Relaxed crystal structures

BaUO3 (Pm-3m), relaxed in r2SCAN:
{"group": "Pm-3m", "cell": {"a": 4.456}, "sites": [["Ba", "1b", 0.5, 0.5, 0.5], ["U", "1a", 0, 0, 0], ["O", "3d", 0.5, 0, 0]]}

Ba2CrUO6 (Fm-3m), relaxed in r2SCAN:
{"group": "Fm-3m", "cell": {"a": 8.315}, "sites": [["Ba", "8c", 0.25, 0.25, 0.25], ["Cr", "4a", 0, 0, 0], ["U", "4b", 0.5, 0.5, 0.5], ["O", "24e", 0.242, 0, 0]]}

Ba2NiUO6 (Fm-3m), relaxed in r2SCAN:
{"group": "Fm-3m", "cell": {"a": 8.332}, "sites": [["Ba", "8c", 0.25, 0.25, 0.25], ["Ni", "4a", 0, 0, 0], ["U", "4b", 0.5, 0.5, 0.5], ["O", "24e", 0.25, 0, 0]]}

Ba2UVO6 (Fm-3m), relaxed in r2SCAN:
{"group": "Fm-3m", "cell": {"a": 8.358}, "sites": [["Ba", "8c", 0.25, 0.25, 0.25], ["V", "4a", 0, 0, 0], ["U", "4b", 0.5, 0.5, 0.5], ["O", "24e", 0.2428, 0, 0]]}

UNpO6 (Fm-3m), relaxed in r2SCAN:
{"group": "Fm-3m", "cell": {"a": 8.241}, "sites": [["Np", "4a", 0, 0, 0], ["U", "4b", 0.5, 0.5, 0.5], ["O", "24e", 0.2492, 0, 0]]}

K2UTaO6 (Fm-3m), relaxed in r2SCAN:
{"group": "Fm-3m", "cell": {"a": 8.299}, "sites": [["K", "8c", 0.25, 0.25, 0.25], ["Ta", "4a", 0, 0, 0], ["U", "4b", 0.5, 0.5, 0.5], ["O", "24e", 0.2402, 0, 0]]}

Ba2AlUO6 (Fm-3m), relaxed in HSE06:
{"group": "Fm-3m", "cell": {"a": 8.209}, "sites": [["Ba", "8c", 0.25, 0.25, 0.25], ["Al", "4a", 0, 0, 0], ["U", "4b", 0.5, 0.5, 0.5], ["O", "24e", 0.2389, 0, 0]]}
